Relaxed crystal structures

Ti4WO11 (Pmm2), relaxed in HSE06:
{"group": "Pmm2", "cell": {"a": 3.689, "b": 3.795, "c": 13.795}, "sites": [["W", "1a", 0, 0, 0], ["Ti", "1c", 0.5, 0, 0.1988], ["Ti", "1d", 0.5, 0.5, 0.369], ["Ti", "1b", 0, 0.5, 0.5488], ["Ti", "1a", 0, 0, 0.7164], ["O", "1a", 0, 0, 0.8755], ["O", "1c", 0.5, 0, 0.0344], ["O", "1b", 0, 0.5, 0.0096], ["O", "1a", 0, 0, 0.1562], ["O", "1d", 0.5, 0.5, 0.2211], ["O", "1c", 0.5, 0, 0.3338], ["O", "1b", 0, 0.5, 0.3949], ["O", "1d", 0.5, 0.5, 0.5089], ["O", "1a", 0, 0, 0.5719], ["O", "1b", 0, 0.5, 0.6841], ["O", "1c", 0.5, 0, 0.7381]]}

TiWO5 (Amm2), no spin, relaxed in HSE06:
{"group": "Amm2", "cell": {"a": 3.733, "b": 3.776, "c": 12.712}, "sites": [["W", "2a", 0, 0, 0], ["Ti", "2a", 0, 0, 0.7056], ["O", "2a", 0, 0, 0.8602], ["O", "2a", 0, 0, 0.5252], ["O", "2b", 0.5, 0, 0.0046], ["O", "2a", 0, 0, 0.158], ["O", "2b", 0.5, 0, 0.7089]]}

SnTa4O11 (P2/c), relaxed in HSE06:
{"group": "P2/c", "cell": {"a": 14.913, "b": 4.87, "c": 5.554, "beta": 94.93}, "sites": [["Sn", "2f", 0.5, 0.2731, 0.25], ["Ta", "4g", 0.1179, 0.2471, 0.2193], ["Ta", "4g", 0.3024, 0.2554, 0.6039], ["O", "2e", 0, 0.1065, 0.25], ["O", "4g", 0.0931, 0.5494, 0.4447], ["O", "4g", 0.2468, 0.4348, 0.2741], ["O", "4g", 0.1727, 0.0646, 0.553], ["O", "4g", 0.3318, 0.9584, 0.3781], ["O", "4g", 0.4148, 0.4179, 0.5705]]}

Ti4WO11 (C2/m), relaxed in HSE06:
{"group": "C2/m", "cell": {"a": 12.14, "b": 3.748, "c": 9.065, "beta": 102.72}, "sites": [["W", "2a", 0, 0, 0], ["Ti", "4i", 0.2037, 0, 0.3492], ["Ti", "4i", 0.0919, 0, 0.65], ["O", "4i", 0.1362, 0, 0.155], ["O", "4i", 0.916, 0, 0.1513], ["O", "4i", 0.2581, 0, 0.6087], ["O", "4i", 0.065, 0, 0.415], ["O", "4i", 0.3655, 0, 0.3452], ["O", "2b", 0, 0.5, 0]]}

Ti4WO11 (C2), relaxed in HSE06:
{"group": "C2", "cell": {"a": 12.091, "b": 3.785, "c": 9.03, "beta": 102.75}, "sites": [["W", "2a", 0, 0.03, 0], ["Ti", "4c", 0.2045, -0.028, 0.3494], ["Ti", "4c", 0.0924, -0.0294, 0.6503], ["O", "4c", 0.1361, 0.9778, 0.1546], ["O", "4c", 0.9157, 0.9752, 0.1506], ["O", "4c", 0.2583, 0.9719, 0.6096], ["O", "4c", 0.0652, 0.9706, 0.415], ["O", "4c", 0.3661, 0.9716, 0.3456], ["O", "2a", 0, 0.4905, 0]]}

Ti4TeO11 (P-1), relaxed in HSE06:
{"group": "P-1", "cell": {"a": 6.351, "b": 7.429, "c": 9.011, "alpha": 89.96, "beta": 102.31, "gamma": 107.01}, "sites": [["Te", "1a", 0, 0, 0], ["Te", "1c", 0, 0.5, 0], ["Ti", "2i", 0.4025, 0.1028, 0.3476], ["Ti", "2i", 0.405, 0.5991, 0.3479], ["Ti", "2i", 0.1847, 0.0445, 0.6528], ["Ti", "2i", 0.1818, 0.547, 0.6527], ["O", "2i", 0.2748, 0.0921, 0.1514], ["O", "2i", 0.2732, 0.5446, 0.1519], ["O", "2i", 0.8283, 0.9811, 0.1487], ["O", "2i", 0.8267, 0.4326, 0.1479], ["O", "2i", 0.5201, 0.1301, 0.6165], ["O", "2i", 0.5147, 0.6287, 0.6034], ["O", "2i", 0.131, 0.0331, 0.416], ["O", "2i", 0.1292, 0.5327, 0.414], ["O", "2i", 0.7289, 0.1827, 0.3527], ["O", "2i", 0.7307, 0.6822, 0.3385], ["O", "2i", -0.0136, 0.2464, 0.9571]]}

Hf4WO11 (C2), relaxed in HSE06:
{"group": "C2", "cell": {"a": 13.15, "b": 3.949, "c": 9.466, "beta": 103.58}, "sites": [["W", "2a", 0, 0.075, 0], ["Hf", "4c", 0.1991, -0.0032, 0.3474], ["Hf", "4c", 0.0928, -0.0044, 0.6565], ["O", "4c", 0.1262, 0.0086, 0.1468], ["O", "4c", 0.9243, 0.0029, 0.1431], ["O", "4c", 0.2561, -0.0034, 0.6062], ["O", "4c", 0.0646, -0.0048, 0.4197], ["O", "4c", 0.3587, -0.0039, 0.3352], ["O", "2a", 0, 0.5132, 0]]}

Hf4TeO11 (P-1), relaxed in HSE06:
{"group": "P-1", "cell": {"a": 6.897, "b": 7.738, "c": 9.48, "alpha": 89.99, "beta": 103.2, "gamma": 106.28}, "sites": [["Te", "1a", 0, 0, 0], ["Te", "1c", 0, 0.5, 0], ["Hf", "2i", 0.3936, 0.0995, 0.3473], ["Hf", "2i", 0.3941, 0.5975, 0.347], ["Hf", "2i", 0.1845, 0.0455, 0.6575], ["Hf", "2i", 0.1838, 0.5466, 0.6574], ["O", "2i", 0.2531, 0.0769, 0.1458], ["O", "2i", 0.2527, 0.5494, 0.1456], ["O", "2i", 0.8475, 0.9736, 0.1432], ["O", "2i", 0.8474, 0.45, 0.1431], ["O", "2i", 0.513, 0.1283, 0.6065], ["O", "2i", 0.5105, 0.6275, 0.6016], ["O", "2i", 0.1291, 0.0318, 0.4214], ["O", "2i", 0.1287, 0.5329, 0.4207], ["O", "2i", 0.712, 0.1782, 0.3361], ["O", "2i", 0.7125, 0.6779, 0.3307], ["O", "2i", 0.9898, 0.2473, 0.9766]]}

Zr4TeO11 (P-1), relaxed in HSE06:
{"group": "P-1", "cell": {"a": 6.946, "b": 7.745, "c": 9.51, "alpha": 89.98, "beta": 103.21, "gamma": 106.17}, "sites": [["Te", "1a", 0, 0, 0], ["Te", "1c", 0, 0.5, 0], ["Zr", "2i", 0.3926, 0.0992, 0.347], ["Zr", "2i", 0.393, 0.5973, 0.3466], ["Zr", "2i", 0.1845, 0.0455, 0.6578], ["Zr", "2i", 0.1837, 0.5464, 0.6577], ["O", "2i", 0.2512, 0.0755, 0.1457], ["O", "2i", 0.2509, 0.5498, 0.1454], ["O", "2i", 0.8492, 0.973, 0.1434], ["O", "2i", 0.8491, 0.4516, 0.1433], ["O", "2i", 0.5121, 0.1281, 0.6059], ["O", "2i", 0.5097, 0.6273, 0.6016], ["O", "2i", 0.1288, 0.0317, 0.421], ["O", "2i", 0.1284, 0.533, 0.4204], ["O", "2i", 0.7108, 0.1779, 0.3346], ["O", "2i", 0.7114, 0.6777, 0.3298], ["O", "2i", 0.9902, 0.2475, 0.9784]]}
